Relaxed structures from a DFT study of the gas-phase ligand exchange TaI5 + AlH3 → TaHI4 + AlH2I

They can include metastable forms and fragments. Learned potentials proposed many of the starting structures.

A free molecule (1 H, 4 I and 1 Ta atoms, singlet), relaxed in ωB97X-D3(BJ):
6
pbc="F F F"
Ta 0.033 -0.026 -0.037
H -0.972 0.783 1.101
I -0.693 -0.348 -2.505
I -1.447 -1.92 1.013
I 0.733 2.496 -0.201
I 2.346 -0.986 0.629

The products' complex (1 Al, 3 H, 5 I and 1 Ta atoms, singlet), relaxed in ωB97X-D3(BJ):
10
pbc="F F F"
Ta 0.91 0.236 0.838
I 1.729 -2.248 0.964
I -1.703 -2.245 -2.271
I 2.707 1.405 -0.598
I -1.726 -0.562 1.45
I 1.042 1.496 3.113
Al -1.268 -0.125 -1.066
H 0.366 -0.486 -0.78
H -1.88 1.187 -1.664
H -0.177 1.341 0.013

An intermediate (1 Al, 3 H, 5 I and 1 Ta atoms, singlet), relaxed in ωB97X-D3(BJ):
10
pbc="F F F"
Ta 0.448 -1.054 0.394
I -1.051 -1.904 -1.611
I -1.919 0.343 1.215
I 1.691 0.629 2.01
I 2.652 -1.77 -0.77
I -0.11 -2.916 2.127
Al -0.691 1.668 -0.64
H 0.498 0.462 -0.712
H -0.01 2.949 -0.027
H -1.507 1.594 -1.986

The reactants' complex (1 Al, 3 H, 5 I and 1 Ta atoms, singlet), relaxed in ωB97X-D3(BJ):
10
pbc="F F F"
Ta 1.479 -0.147 0.967
I 2.295 -0.53 -1.443
I 0.043 1.952 1.292
I 3.708 1.009 1.721
I 1.792 -1.953 2.836
I -0.803 -1.567 0.386
Al -2.059 0.2 -1.346
H -2.922 -0.869 -2.152
H -2.771 1.083 -0.223
H -0.763 0.822 -2.037
